Relaxed crystal structures

Ga4Bi3As (P-43m), relaxed in r2SCAN+rVV10:
{"group": "P-43m", "cell": {"a": 6.149}, "sites": [["Ga", "4e", 0.2368, 0.2368, 0.2368], ["Bi", "3c", 0, 0.5, 0.5], ["As", "1a", 0, 0, 0]]}

Th4OsBi3 (P2/c), relaxed in r2SCAN+rVV10:
{"group": "P2/c", "cell": {"a": 7.945, "b": 9.072, "c": 7.55, "beta": 108.94}, "sites": [["Th", "4g", 0.2078, 0.1104, 0.0139], ["Th", "4g", 0.2305, 0.3436, 0.4735], ["Os", "2e", 0, 0.1193, 0.25], ["Bi", "2e", 0, 0.6176, 0.25], ["Bi", "2f", 0.5, 0.3882, 0.25], ["Bi", "2f", 0.5, 0.8789, 0.25]]}

La4Bi3Te (I4/mmm), relaxed in r2SCAN+rVV10:
{"group": "I4/mmm", "cell": {"a": 6.585, "c": 13.163}, "sites": [["La", "4c", 0, 0.5, 0], ["La", "4e", 0, 0, 0.2486], ["Bi", "2a", 0, 0, 0], ["Bi", "4d", 0, 0.5, 0.25], ["Te", "2b", 0, 0, 0.5]]}

Tm4Bi3Te (Cmmm), relaxed in r2SCAN+rVV10:
{"group": "Cmmm", "cell": {"a": 8.702, "b": 12.318, "c": 4.353}, "sites": [["Tm", "4g", 0.2534, 0, 0], ["Tm", "4j", 0, 0.2517, 0.5], ["Bi", "2c", 0.5, 0, 0.5], ["Bi", "4e", 0.25, 0.25, 0], ["Te", "2d", 0, 0, 0.5]]}

La4Bi3Te (I4/mmm), relaxed in PBEsol:
{"group": "I4/mmm", "cell": {"a": 6.516, "c": 13.043}, "sites": [["La", "4c", 0, 0.5, 0], ["La", "4e", 0, 0, 0.2494], ["Bi", "2a", 0, 0, 0], ["Bi", "4d", 0, 0.5, 0.25], ["Te", "2b", 0, 0, 0.5]]}

Th4SiBi3 (P2/c), relaxed in r2SCAN+rVV10:
{"group": "P2/c", "cell": {"a": 7.862, "b": 9.002, "c": 7.719, "beta": 109.28}, "sites": [["Th", "4g", 0.2188, 0.1112, 0.0001], ["Th", "4g", 0.2355, 0.3519, 0.4815], ["Si", "2e", 0, 0.123, 0.25], ["Bi", "2e", 0, 0.6195, 0.25], ["Bi", "2f", 0.5, 0.3802, 0.25], ["Bi", "2f", 0.5, 0.8778, 0.25]]}

In4PbBi3 (I4/mcm), relaxed in r2SCAN+rVV10:
{"group": "I4/mcm", "cell": {"a": 8.423, "c": 13.114}, "sites": [["In", "16l", 0.1468, 0.6468, 0.1666], ["Pb", "4c", 0, 0, 0], ["Bi", "4a", 0, 0, 0.25], ["Bi", "8h", 0.3537, 0.8537, 0]]}

Li4HgBi3 (P4/mmm), relaxed in r2SCAN+rVV10:
{"group": "P4/mmm", "cell": {"a": 3.363, "c": 15.491}, "sites": [["Li", "2g", 0, 0, 0.1046], ["Li", "2g", 0, 0, 0.3659], ["Hg", "1c", 0.5, 0.5, 0], ["Bi", "1d", 0.5, 0.5, 0.5], ["Bi", "2h", 0.5, 0.5, 0.231]]}

LiBi (P4/mmm), relaxed in r2SCAN+rVV10:
{"group": "P4/mmm", "cell": {"a": 3.317, "c": 4.273}, "sites": [["Li", "1a", 0, 0, 0], ["Bi", "1d", 0.5, 0.5, 0.5]]}

RbMg4Bi3 (P4/mmm), relaxed in r2SCAN+rVV10:
{"group": "P4/mmm", "cell": {"a": 4.771, "c": 11.289}, "sites": [["Rb", "1a", 0, 0, 0], ["Mg", "4i", 0, 0.5, 0.3343], ["Bi", "1b", 0, 0, 0.5], ["Bi", "2h", 0.5, 0.5, 0.1893]]}

Na4PbBi3 (Pmma), relaxed in r2SCAN+rVV10:
{"group": "Pmma", "cell": {"a": 11.11, "b": 6.891, "c": 5.805}, "sites": [["Na", "4g", 0, 0.2503, 0], ["Na", "4k", 0.25, 0.2504, 0.3402], ["Pb", "2c", 0, 0, 0.5], ["Bi", "2d", 0, 0.5, 0.5], ["Bi", "2e", 0.25, 0, 0.84], ["Bi", "2f", 0.25, 0.5, 0.8293]]}

LiBi (Fm-3m), relaxed in r2SCAN+rVV10:
{"group": "Fm-3m", "cell": {"a": 5.724}, "sites": [["Li", "4a", 0, 0, 0], ["Bi", "4b", 0.5, 0.5, 0.5]]}
